Relaxed structures: P63/mmc BN(0001) on P41212 TeO2(101)

8 cells of BN(0001) on 1 of TeO2(101), with [11-20] along [010]; the film is strained by +3.5% and −4.6% in the plane and +0.4% along its normal. The learned potential PET-MAD placed the film on the substrate, for up to three pairs of terminations. DFT then relaxed up to 6 Å on each side of the interface, with the rest of the substrate held and the rest of the film rigid, and the same atoms of each slab alone.

The slab of P41212 TeO2(101) alone (40 O and 20 Te atoms), relaxed in r2SCAN+rVV10:
60
Lattice="4.7759 0 0 0 8.9761 0 0 0 32" pbc="T T F"
O 3.868 0.232 6.514
Te 4.733 7.467 6.615
O 0.721 5.413 6.757
O 4.028 2.971 7.014
Te 2.676 1.696 7.344
O 3.372 6.709 7.694
O 1.035 8.15 8.102
Te 0.17 4.393 8.239
O 1.564 3.124 8.494
O 3.112 1.051 9.082
O 1.621 5.573 9.386
Te 2.272 7.318 9.376
Te 4.685 1.395 10.525
O 4.13 3.183 10.738
O 0.658 7.744 10.687
O 3.628 5.796 11.245
Te 2.497 4.29 11.547
O 3.543 0.507 11.75
O 1.155 1.86 12.17
Te 0.109 7.053 12.373
O 1.233 5.567 12.66
O 3.044 3.693 13.249
O 1.731 8.14 13.183
Te 2.279 0.957 13.384
Te 4.667 3.952 14.579
O 0.656 1.215 14.715
O 4.119 5.744 14.78
O 3.62 8.317 15.303
Te 2.497 6.831 15.591
O 3.543 3.049 15.794
O 1.155 4.401 16.213
Te 0.109 0.618 16.417
O 1.233 8.109 16.704
O 1.731 1.705 17.227
O 3.044 6.234 17.292
Te 2.279 3.498 17.427
Te 4.667 6.493 18.623
O 0.656 3.756 18.759
O 4.119 8.285 18.824
O 3.62 1.882 19.347
Te 2.497 0.396 19.634
O 3.543 5.59 19.837
O 1.155 6.942 20.257
Te 0.111 3.165 20.48
O 1.236 1.658 20.771
O 1.738 4.27 21.282
O 3.046 8.685 21.317
Te 2.296 6.056 21.469
Te 4.652 0.136 22.622
O 3.997 1.871 22.618
O 0.719 6.395 22.912
O 3.946 4.315 23.522
Te 2.555 3.061 23.771
O 3.44 8.288 23.913
O 0.975 0.719 24.301
Te 0.302 5.76 24.648
O 1.645 4.482 24.978
O 3.091 2.036 25.249
Te 2.336 8.959 25.368
O 1.498 7.209 25.462
